Relaxed structures from a DFT study of Ga on Al's site in Al7BN8 (Cm)

They can include metastable forms and reference structures, such as a clean host or a free molecule. Learned potentials proposed many of the starting structures, and made any amorphous part.

A periodic cell (Al41B6GaN48, charge +2), relaxed in DD-RSH-CAM:
96
Lattice="9.7657 0 0.0055 4.8829 -9.1373 0.0027 -0.0177 0 -10.5579" pbc="T T T"
N 8.008 -3.094 -10.536
Al 9.896 -3.075 -10.527
Al 5.056 -0.01 -10.541
Al 9.885 -6.105 -10.416
Ga 7.255 -7.791 -9.686
N 10.531 -7.642 -9.669
Al 12.362 -7.612 -9.662
N 8.137 -6.131 -9.73
Al 7.354 -1.569 -9.65
Al 2.471 -1.539 -9.663
N 5.386 -7.672 -9.645
Al 2.534 -4.609 -9.636
N 5.511 -4.559 -9.64
N 10.448 -4.559 -9.587
N 5.468 -1.568 -9.627
N 10.365 -1.511 -9.635
Al 7.37 -4.449 -9.469
N 8.227 -6.907 -8.313
Al 9.995 -7.496 -7.935
Al 4.958 -4.564 -7.853
Al 9.79 -1.566 -7.87
Al 4.953 -7.608 -7.83
N 12.825 -7.481 -7.777
N 3.073 -4.703 -7.791
Al 9.843 -4.528 -7.834
N 7.89 -1.584 -7.797
Al 4.948 -1.484 -7.847
N 2.987 -1.411 -7.751
N 7.91 -4.224 -7.695
N 10.359 -9.061 -7.024
Al 12.225 -9.102 -6.979
N 5.568 -6.092 -7.009
B 12.248 -6.066 -6.971
N 10.661 -6.035 -6.993
Al 7.384 -5.876 -7.023
Al 2.485 -3.124 -6.956
N 5.682 -3.008 -7.004
B 7.337 -2.97 -6.971
N 10.424 -3.028 -6.965
N 0.848 -0.065 -6.989
B 2.29 -0.457 -6.779
N 12.749 -6.097 -5.387
N 7.847 -3.004 -5.372
N 2.938 -0.089 -5.446
Al 4.868 -6.093 -5.293
N 8.009 -6.112 -5.322
Al 9.896 -6.095 -5.272
Al 4.989 -3.044 -5.259
Al 9.742 -3.047 -5.259
Al 4.868 -0.009 -5.298
N 7.97 -0.002 -5.253
N 3.111 -3.075 -5.239
Al 0.064 -0.026 -5.233
Al 7.331 -7.617 -4.491
N 5.472 -7.608 -4.386
N 10.335 -7.644 -4.359
Al 12.227 -7.648 -4.368
Al 2.47 -4.562 -4.359
N 5.49 -4.599 -4.376
Al 7.363 -4.586 -4.447
N 5.462 -1.496 -4.364
N 10.351 -4.559 -4.343
Al 2.465 -1.628 -4.316
N 10.361 -1.556 -4.337
Al 7.342 -1.486 -4.348
Al 4.914 -7.673 -2.61
Al 9.833 -7.601 -2.575
N 7.87 -7.463 -2.601
N 7.876 -4.783 -2.571
Al 9.834 -4.615 -2.568
Al 4.919 -4.543 -2.609
Al 4.949 -1.546 -2.582
Al 9.816 -1.541 -2.567
N 12.776 -7.755 -2.523
N 3.011 -4.461 -2.516
N 3.029 -1.673 -2.514
N 7.9 -1.425 -2.513
B 7.199 -6.12 -2.244
N 5.749 -6.116 -1.811
N 5.692 -0.012 -1.753
Al 12.238 -6.11 -1.688
B 2.446 -3.077 -1.711
N 5.532 -3.066 -1.725
Al 7.359 -3.082 -1.697
N 10.574 -3.072 -1.728
N 0.653 -0.015 -1.73
Al 2.479 -0.03 -1.737
B 7.323 -0.029 -1.725
N 10.372 -6.106 -1.65
N 7.867 -0.049 -0.156
N 2.996 -3.064 -0.128
Al 5.04 -6.084 -0.003
N 12.946 -6.091 0.004
Al 4.889 -3.058 -0.005
N 3.176 -0.067 -0.022
Al 9.731 -0.058 -0.028

A periodic cell (Al41B6GaN48, charge +1, net moment 1 μB), relaxed in DD-RSH-CAM:
96
Lattice="9.7657 0 0.0055 4.8829 -9.1373 0.0027 -0.0177 0 -10.5579" pbc="T T T"
Al 4.858 -3.05 -10.554
Al 4.989 -6.081 -10.543
N 12.891 -6.085 -10.541
Al 9.88 -3.05 -10.534
N 8.004 -3.027 -10.54
N 3.143 -0.037 -10.544
Al 5.024 -0.001 -10.543
Ga 7.354 -7.587 -9.764
N 10.426 -7.583 -9.68
Al 12.293 -7.588 -9.667
Al 7.369 -4.512 -9.662
N 5.433 -7.646 -9.629
Al 2.479 -4.612 -9.646
N 10.362 -4.597 -9.63
N 5.493 -4.547 -9.637
N 5.461 -1.551 -9.62
Al 7.349 -1.552 -9.649
Al 2.464 -1.497 -9.64
N 10.361 -1.502 -9.623
N 8.135 -7.23 -8.037
Al 9.987 -7.551 -7.898
Al 4.957 -4.584 -7.863
Al 9.829 -4.555 -7.856
Al 9.792 -1.577 -7.865
Al 4.963 -7.615 -7.841
N 12.808 -7.501 -7.789
N 3.049 -4.717 -7.799
N 7.909 -4.348 -7.802
N 7.891 -1.63 -7.796
Al 4.948 -1.508 -7.841
N 2.989 -1.419 -7.725
N 10.39 -9.107 -7.01
Al 12.245 -9.133 -6.973
N 5.548 -6.101 -6.988
N 10.639 -6.056 -6.997
B 12.239 -6.079 -6.974
Al 7.368 -5.926 -6.96
Al 2.481 -3.134 -6.952
N 10.416 -3.056 -6.983
N 5.689 -3.04 -7.009
B 7.325 -3.016 -7.003
N 0.846 -0.075 -6.973
B 2.296 -0.45 -6.755
N 12.75 -6.105 -5.388
N 7.848 -3.045 -5.403
N 2.941 -0.083 -5.419
Al 4.875 -6.101 -5.268
N 8.011 -6.099 -5.261
Al 9.895 -6.098 -5.258
Al 5.005 -3.061 -5.25
Al 9.745 -3.061 -5.268
Al 4.869 -0.019 -5.291
N 7.994 -0.01 -5.254
N 3.123 -3.077 -5.241
Al 0.089 -0.02 -5.211
N 10.353 -7.658 -4.37
Al 12.243 -7.658 -4.359
N 5.488 -7.606 -4.358
Al 7.356 -7.59 -4.376
N 5.493 -4.604 -4.355
Al 7.372 -4.601 -4.36
N 10.374 -4.555 -4.356
N 5.478 -1.506 -4.362
Al 7.36 -1.5 -4.362
Al 2.488 -4.562 -4.348
Al 2.475 -1.63 -4.305
N 10.367 -1.569 -4.337
Al 4.959 -7.631 -2.571
Al 9.837 -7.611 -2.583
Al 4.957 -4.558 -2.574
Al 9.84 -4.585 -2.58
Al 4.961 -1.542 -2.575
Al 9.829 -1.52 -2.559
N 12.804 -7.751 -2.52
N 7.918 -7.5 -2.537
N 7.92 -4.686 -2.538
N 3.038 -4.443 -2.509
N 3.041 -1.671 -2.502
N 7.915 -1.396 -2.524
N 5.712 -6.093 -1.738
B 7.344 -6.063 -1.748
N 10.435 -6.097 -1.736
Al 12.269 -6.099 -1.704
B 2.452 -3.062 -1.707
N 10.593 -3.054 -1.725
N 5.544 -3.049 -1.708
Al 7.382 -3.043 -1.704
N 0.667 -0.007 -1.711
Al 2.505 -0.015 -1.712
N 5.713 -0.006 -1.744
B 7.337 -0.007 -1.728
N 7.893 -6.016 -0.213
N 2.977 -3.051 -0.102
N 7.865 -0.013 -0.134
Al 9.79 -6.085 -0.022
Al 9.753 -0.017 -0.002

A periodic cell (Al41B6GaN48), relaxed in DD-RSH-CAM:
96
Lattice="9.7657 0 0.0055 4.8829 -9.1373 0.0027 -0.0177 0 -10.5579" pbc="T T T"
Al 4.99 -6.088 -10.539
N 12.88 -6.091 -10.534
N 8.011 -3.042 -10.534
Al 9.889 -3.048 -10.533
Al 5.019 -0.008 -10.538
N 5.426 -7.64 -9.635
Ga 7.366 -7.648 -9.638
N 10.368 -7.592 -9.632
Al 12.253 -7.583 -9.642
Al 2.484 -4.605 -9.646
N 10.37 -4.594 -9.632
N 5.488 -4.547 -9.637
Al 7.369 -4.529 -9.647
N 5.492 -1.555 -9.633
Al 7.37 -1.559 -9.643
Al 2.488 -1.501 -9.648
N 10.372 -1.498 -9.635
Al 4.954 -4.585 -7.857
Al 9.837 -4.559 -7.853
Al 4.954 -1.515 -7.856
Al 9.84 -1.536 -7.854
Al 4.939 -7.604 -7.848
Al 9.847 -7.632 -7.847
N 12.789 -7.488 -7.789
N 3.034 -4.701 -7.8
N 7.917 -4.446 -7.798
N 7.92 -1.654 -7.797
N 3.035 -1.398 -7.8
N 7.932 -7.753 -7.744
B 7.338 -9.136 -6.987
N 5.542 -6.095 -6.993
Al 7.38 -6.092 -6.969
N 10.589 -6.091 -7.008
B 12.215 -6.094 -6.991
Al 2.499 -3.049 -6.983
N 5.707 -3.05 -7.014
B 7.335 -3.048 -6.996
N 10.426 -3.048 -6.992
N 0.824 0.001 -7.015
N 5.545 -0.007 -6.99
Al 7.381 -0.006 -6.976
N 12.745 -6.095 -5.397
N 7.862 -3.048 -5.403
N 2.979 -0.006 -5.395
Al 4.878 -6.094 -5.277
Al 9.897 -6.093 -5.252
N 3.136 -3.05 -5.259
Al 5.015 -3.049 -5.257
Al 9.762 -3.049 -5.277
Al 0.133 -0.003 -5.257
Al 4.878 -0.004 -5.276
N 8.02 -0.003 -5.253
N 8.018 -6.091 -5.247
Al 12.262 -7.651 -4.363
N 5.498 -7.591 -4.356
Al 7.379 -7.583 -4.363
N 10.379 -7.643 -4.355
N 5.496 -4.596 -4.357
Al 7.377 -4.601 -4.365
Al 2.496 -4.538 -4.37
N 10.381 -4.545 -4.355
Al 2.495 -1.564 -4.369
N 10.379 -1.552 -4.355
N 5.498 -1.502 -4.357
Al 7.38 -1.492 -4.366
Al 4.964 -7.629 -2.577
Al 9.845 -7.605 -2.576
Al 4.963 -4.558 -2.578
Al 9.845 -4.583 -2.577
Al 4.962 -1.54 -2.579
Al 9.846 -1.514 -2.576
N 12.809 -7.746 -2.516
N 7.925 -7.488 -2.516
N 7.925 -4.694 -2.523
N 3.043 -4.443 -2.523
N 3.042 -1.66 -2.526
N 7.927 -1.397 -2.52
N 5.714 -6.093 -1.734
B 7.346 -6.086 -1.722
N 10.435 -6.093 -1.717
Al 12.272 -6.094 -1.702
B 2.461 -3.051 -1.722
N 5.551 -3.048 -1.714
Al 7.39 -3.046 -1.7
N 10.598 -3.049 -1.733
N 0.668 -0.003 -1.717
Al 2.507 -0.008 -1.711
N 5.718 -0.003 -1.74
B 7.342 -0.004 -1.721
N 7.885 -6.054 -0.151
N 2.989 -3.055 -0.126
N 7.862 -0.005 -0.125
Al 9.778 -6.091 -0.001
Al 4.887 -3.049 0
N 3.165 -0.041 -0.001
Al 9.758 -0.009 -0.001

A periodic cell (Al41B6GaN48, charge -1, net moment 1 μB), relaxed in DD-RSH-CAM:
96
Lattice="9.7657 0 0.0055 4.8829 -9.1373 0.0027 -0.0177 0 -10.5579" pbc="T T T"
Al 4.983 -6.085 -10.553
N 7.996 -3.044 -10.533
Al 9.874 -3.037 -10.539
Al 5.003 -0.013 -10.543
Al 12.249 -7.582 -9.679
Al 2.482 -4.598 -9.684
N 5.421 -7.633 -9.638
Ga 7.361 -7.637 -9.642
N 10.362 -7.593 -9.648
N 10.366 -4.587 -9.648
N 5.484 -4.549 -9.64
Al 7.365 -4.532 -9.649
N 5.479 -1.557 -9.632
Al 7.358 -1.563 -9.636
Al 2.477 -1.492 -9.641
N 10.36 -1.49 -9.633
Al 4.93 -7.596 -7.852
Al 9.842 -7.628 -7.862
Al 4.946 -4.587 -7.861
Al 9.832 -4.557 -7.868
Al 4.946 -1.513 -7.855
Al 9.832 -1.532 -7.853
N 12.782 -7.492 -7.831
N 3.028 -4.688 -7.843
N 7.912 -4.446 -7.802
N 7.912 -1.654 -7.79
N 3.027 -1.392 -7.794
N 7.926 -7.749 -7.746
N 5.698 -9.134 -7.015
B 7.338 -9.136 -6.986
Al 12.261 -9.127 -6.974
N 5.532 -6.092 -6.983
Al 7.371 -6.089 -6.964
N 10.571 -6.089 -7.036
B 12.211 -6.093 -7.034
Al 2.496 -3.059 -6.984
N 5.7 -3.046 -7.016
B 7.333 -3.04 -6.993
N 10.422 -3.047 -6.999
N 5.541 -0.002 -6.998
N 12.721 -6.091 -5.517
N 7.864 -3.042 -5.41
N 2.981 -0.006 -5.402
Al 9.767 -9.134 -5.275
Al 9.908 -6.091 -5.261
N 3.129 -3.066 -5.256
Al 9.766 -3.05 -5.278
Al 5.007 -3.046 -5.259
Al 0.126 0 -5.259
N 12.895 -9.117 -5.247
Al 4.843 -6.091 -5.25
N 8.021 -6.088 -5.249
N 5.507 -7.601 -4.365
Al 7.381 -7.582 -4.361
N 10.387 -7.637 -4.363
N 5.505 -4.581 -4.367
Al 7.379 -4.597 -4.364
N 10.388 -4.544 -4.362
Al 2.492 -1.568 -4.369
N 5.494 -1.498 -4.362
Al 7.377 -1.48 -4.365
N 10.374 -1.55 -4.36
Al 12.288 -7.591 -4.333
Al 2.523 -4.591 -4.34
Al 4.911 -7.594 -2.595
Al 9.862 -7.607 -2.581
Al 4.91 -4.587 -2.596
Al 9.861 -4.575 -2.582
Al 4.948 -1.548 -2.581
Al 9.832 -1.5 -2.578
N 12.769 -7.869 -2.464
N 7.936 -7.478 -2.517
N 7.935 -4.699 -2.523
N 3.003 -4.312 -2.47
N 3.031 -1.617 -2.529
N 7.917 -1.432 -2.522
Al 12.309 -6.09 -1.803
N 5.536 -9.117 -1.723
Al 7.375 -9.12 -1.715
N 5.733 -6.09 -1.729
B 7.355 -6.081 -1.725
N 10.451 -6.09 -1.732
N 5.537 -3.065 -1.724
Al 7.376 -3.064 -1.706
B 2.451 -3.012 -1.718
N 10.576 -3.021 -1.728
N 5.696 -0.025 -1.734
B 7.331 -0.035 -1.716
N 7.896 -6.049 -0.152
N 2.98 -3.024 -0.111
N 7.852 -0.028 -0.111
Al 9.791 -6.087 -0.02
N 12.893 -6.088 -0.024
Al 4.877 -3.05 -0.008
N 3.148 -0.033 0
Al 9.747 -0.002 -0.01

A periodic cell (Al41B6GaN48, charge -2), relaxed in DD-RSH-CAM:
96
Lattice="9.7657 0 0.0055 4.8829 -9.1373 0.0027 -0.0177 0 -10.5579" pbc="T T T"
N 3.121 -0.029 -10.55
N 7.987 -3.048 -10.525
Al 9.866 -3.029 -10.538
Al 4.994 -0.02 -10.542
N 10.362 -7.597 -9.657
Al 12.251 -7.583 -9.714
Al 2.485 -4.596 -9.718
N 10.367 -4.582 -9.657
N 5.423 -7.63 -9.638
Ga 7.361 -7.629 -9.638
N 5.486 -4.553 -9.64
Al 7.365 -4.538 -9.646
N 5.475 -1.562 -9.624
Al 7.354 -1.569 -9.622
Al 2.472 -1.485 -9.626
N 10.355 -1.486 -9.625
Al 4.927 -7.592 -7.852
Al 9.841 -7.629 -7.87
N 12.78 -7.502 -7.87
N 3.028 -4.678 -7.882
Al 4.943 -4.591 -7.861
Al 9.831 -4.557 -7.877
N 7.913 -4.446 -7.8
N 7.91 -1.654 -7.777
Al 4.944 -1.515 -7.847
Al 9.831 -1.531 -7.845
N 3.025 -1.391 -7.781
N 7.926 -7.75 -7.742
N 10.559 -6.09 -7.06
B 12.215 -6.095 -7.074
N 5.697 -9.133 -7.012
Al 12.265 -9.11 -6.965
N 5.53 -6.092 -6.976
Al 7.368 -6.089 -6.955
Al 2.5 -3.076 -6.976
N 10.423 -3.051 -7
N 5.699 -3.047 -7.012
B 7.335 -3.035 -6.983
B 2.458 -0.001 -6.979
N 5.543 0.001 -6.998
N 12.708 -6.091 -5.619
N 7.87 -3.036 -5.408
N 2.988 -0.011 -5.4
Al 5.006 -9.132 -5.25
Al 9.778 -9.128 -5.268
Al 9.926 -6.091 -5.266
Al 5.004 -3.051 -5.252
Al 9.777 -3.057 -5.272
N 12.895 -9.092 -5.235
Al 4.811 -6.092 -5.225
N 8.031 -6.088 -5.247
N 3.128 -3.091 -5.244
N 5.521 -7.607 -4.367
Al 7.388 -7.583 -4.355
N 10.395 -7.634 -4.363
N 5.519 -4.576 -4.368
Al 7.386 -4.597 -4.359
N 10.396 -4.548 -4.362
Al 2.495 -1.583 -4.365
N 5.495 -1.499 -4.361
Al 7.38 -1.465 -4.36
N 10.375 -1.55 -4.359
Al 12.321 -7.512 -4.288
Al 2.555 -4.67 -4.294
Al 4.863 -7.567 -2.608
Al 9.883 -7.612 -2.58
Al 4.863 -4.615 -2.608
Al 9.883 -4.571 -2.58
Al 4.939 -1.56 -2.578
Al 9.823 -1.489 -2.575
N 7.95 -7.473 -2.514
N 7.948 -4.705 -2.519
N 3.026 -1.581 -2.527
N 7.912 -1.468 -2.52
N 12.743 -7.964 -2.418
N 2.977 -4.218 -2.424
Al 12.345 -6.09 -1.908
N 5.528 -9.101 -1.726
Al 7.367 -9.098 -1.715
N 5.753 -6.091 -1.726
B 7.36 -6.08 -1.729
N 10.467 -6.091 -1.739
N 5.528 -3.082 -1.726
Al 7.368 -3.086 -1.706
B 2.448 -2.974 -1.708
N 10.561 -2.998 -1.719
B 7.327 -0.071 -1.705
N 5.681 -0.05 -1.724
N 12.894 -6.088 -0.065
N 7.908 -6.049 -0.146
N 2.978 -2.998 -0.092
N 7.85 -0.053 -0.091
Al 14.626 -9.136 -0.01
Al 4.998 -6.085 -0.008
Al 9.805 -6.086 -0.033
Al 4.873 -3.053 -0.01

A periodic cell (Al41B6GaN48, charge -3, net moment 1 μB), relaxed in DD-RSH-CAM:
96
Lattice="9.7657 0 0.0055 4.8829 -9.1373 0.0027 -0.0177 0 -10.5579" pbc="T T T"
N 7.996 -9.132 -10.529
N 7.982 -3.072 -10.513
Al 9.858 -3.032 -10.532
Al 4.985 -0.016 -10.536
N 10.37 -7.602 -9.659
Al 12.255 -7.586 -9.712
Al 2.486 -4.596 -9.716
N 10.37 -4.579 -9.658
N 5.43 -7.629 -9.643
Ga 7.392 -7.54 -9.59
N 5.495 -4.557 -9.644
Al 7.396 -4.613 -9.611
N 5.474 -1.559 -9.621
Al 7.356 -1.581 -9.615
Al 2.476 -1.468 -9.617
N 10.357 -1.488 -9.621
Al 4.942 -7.598 -7.856
Al 9.804 -7.619 -7.874
N 12.79 -7.498 -7.871
N 3.035 -4.686 -7.882
Al 4.959 -4.589 -7.866
Al 9.798 -4.569 -7.88
N 7.909 -1.616 -7.774
Al 4.94 -1.511 -7.841
Al 9.825 -1.538 -7.84
N 3.025 -1.43 -7.771
N 7.913 -7.877 -7.665
N 7.893 -4.318 -7.736
Al 7.403 -6.094 -7.059
N 10.569 -6.091 -7.059
B 12.225 -6.094 -7.08
N 10.423 -9.129 -6.993
Al 12.261 -9.093 -6.963
N 5.546 -6.095 -6.99
Al 2.497 -3.095 -6.971
N 10.421 -3.061 -6.998
N 5.687 -3.033 -7.004
B 7.344 -3.012 -6.976
N 0.802 -0.017 -7.002
B 2.465 -0.036 -6.956
N 12.721 -6.093 -5.627
N 7.868 -3.008 -5.387
N 2.985 -0.044 -5.368
Al 9.773 -9.129 -5.267
Al 4.826 -6.092 -5.251
N 8.025 -6.088 -5.293
Al 9.917 -6.092 -5.277
Al 9.774 -3.058 -5.27
Al 4.995 -3.046 -5.252
Al 0.113 -0.003 -5.25
N 12.886 -9.085 -5.225
N 3.12 -3.1 -5.232
N 5.515 -7.607 -4.376
Al 7.387 -7.584 -4.39
N 10.395 -7.631 -4.366
N 5.513 -4.576 -4.379
Al 7.384 -4.593 -4.398
N 10.398 -4.553 -4.365
N 5.49 -1.498 -4.35
Al 12.322 -7.497 -4.283
Al 2.558 -4.688 -4.288
Al 2.49 -1.594 -4.344
N 10.369 -1.554 -4.347
Al 7.376 -1.458 -4.346
Al 4.867 -7.575 -2.613
Al 9.877 -7.607 -2.584
N 7.946 -7.48 -2.557
N 7.944 -4.688 -2.57
Al 4.867 -4.605 -2.614
Al 9.876 -4.573 -2.586
Al 4.938 -1.556 -2.568
Al 9.821 -1.492 -2.565
N 3.025 -1.581 -2.506
N 7.911 -1.465 -2.505
N 12.748 -7.964 -2.414
N 2.983 -4.216 -2.418
Al 12.339 -6.089 -1.908
N 5.734 -6.089 -1.754
B 7.366 -6.074 -1.775
N 5.531 -9.102 -1.725
Al 7.372 -9.08 -1.703
N 10.464 -6.09 -1.736
N 5.532 -3.08 -1.724
Al 7.373 -3.098 -1.699
B 2.457 -2.971 -1.696
N 10.56 -3.002 -1.714
B 7.335 -0.072 -1.696
N 5.679 -0.045 -1.72
N 7.9 -6.036 -0.292
N 12.897 -6.088 -0.066
N 2.983 -2.991 -0.087
N 7.857 -0.059 -0.089
Al 14.638 -9.134 -0.003
Al 5.007 -6.087 -0.014
Al 9.777 -6.088 -0.024
Al 4.884 -3.057 -0.003

A periodic cell (Al41B6GaN48, charge -4), relaxed in DD-RSH-CAM:
96
Lattice="9.7657 0 0.0055 4.8829 -9.1373 0.0027 -0.0177 0 -10.5579" pbc="T T T"
Al 4.875 -9.131 -10.544
N 8.001 -9.098 -10.494
Al 4.883 -3.063 -10.54
N 7.99 -3.093 -10.49
Al 9.864 -3.041 -10.513
Al 4.987 -0.009 -10.516
Al 12.268 -7.591 -9.697
Al 2.494 -4.598 -9.701
N 5.447 -7.628 -9.632
N 10.39 -7.607 -9.648
Al 7.432 -4.694 -9.568
N 5.508 -4.564 -9.633
N 10.383 -4.582 -9.647
N 5.482 -1.559 -9.608
Al 7.367 -1.595 -9.597
Al 2.488 -1.451 -9.594
N 10.366 -1.494 -9.606
Ga 7.433 -7.438 -9.517
Al 9.767 -7.609 -7.87
N 12.81 -7.499 -7.859
N 3.051 -4.698 -7.871
Al 4.981 -4.587 -7.855
Al 9.766 -4.593 -7.875
Al 4.967 -7.612 -7.845
N 7.912 -1.591 -7.756
Al 9.825 -1.552 -7.823
Al 4.942 -1.506 -7.826
N 7.88 -4.244 -7.689
N 3.031 -1.47 -7.747
N 7.904 -7.975 -7.593
Al 7.442 -6.111 -7.146
B 12.241 -6.1 -7.069
N 10.426 -9.123 -6.978
N 5.565 -6.1 -6.993
N 10.589 -6.097 -7.046
Al 2.498 -3.123 -6.955
N 10.422 -3.08 -6.985
N 5.682 -3.018 -6.984
B 7.357 -2.992 -6.957
N 0.798 -0.045 -6.976
Al 12.264 -9.079 -6.949
B 2.477 -0.078 -6.918
N 12.74 -6.099 -5.622
N 7.875 -2.987 -5.363
Al 9.778 -9.132 -5.252
Al 4.848 -6.097 -5.266
N 8.03 -6.092 -5.318
Al 9.917 -6.097 -5.277
Al 9.78 -3.066 -5.258
N 2.991 -0.081 -5.323
N 12.886 -9.086 -5.204
N 3.119 -3.11 -5.209
Al 4.993 -3.045 -5.24
Al 0.111 -0.012 -5.235
N 5.515 -7.61 -4.371
Al 7.392 -7.591 -4.41
N 10.402 -7.63 -4.352
N 5.513 -4.581 -4.376
Al 7.388 -4.594 -4.426
N 10.407 -4.563 -4.353
Al 12.33 -7.488 -4.267
Al 2.566 -4.706 -4.272
Al 2.494 -1.61 -4.307
N 10.372 -1.562 -4.325
N 5.494 -1.501 -4.329
Al 7.381 -1.457 -4.32
Al 4.88 -7.587 -2.603
Al 9.877 -7.608 -2.574
N 7.948 -7.489 -2.585
N 7.946 -4.674 -2.609
Al 4.879 -4.597 -2.606
Al 9.875 -4.576 -2.577
N 3.032 -1.584 -2.471
Al 4.945 -1.554 -2.547
N 7.919 -1.467 -2.478
Al 9.829 -1.498 -2.544
N 12.762 -7.967 -2.397
N 2.997 -4.217 -2.4
Al 12.34 -6.091 -1.89
N 5.721 -6.089 -1.769
B 7.378 -6.068 -1.81
N 5.543 -9.106 -1.71
Al 7.385 -9.064 -1.674
N 10.467 -6.091 -1.724
N 5.543 -3.08 -1.709
Al 7.386 -3.114 -1.68
B 2.476 -2.976 -1.672
N 10.568 -3.006 -1.697
B 7.355 -0.073 -1.676
N 5.687 -0.044 -1.703
N 7.896 -6.024 -0.39
N 12.912 -6.09 -0.052
N 2.997 -2.985 -0.068
N 7.874 -0.069 -0.075
Al 5.029 -6.091 -0.008
Al 9.751 -6.094 -0.002
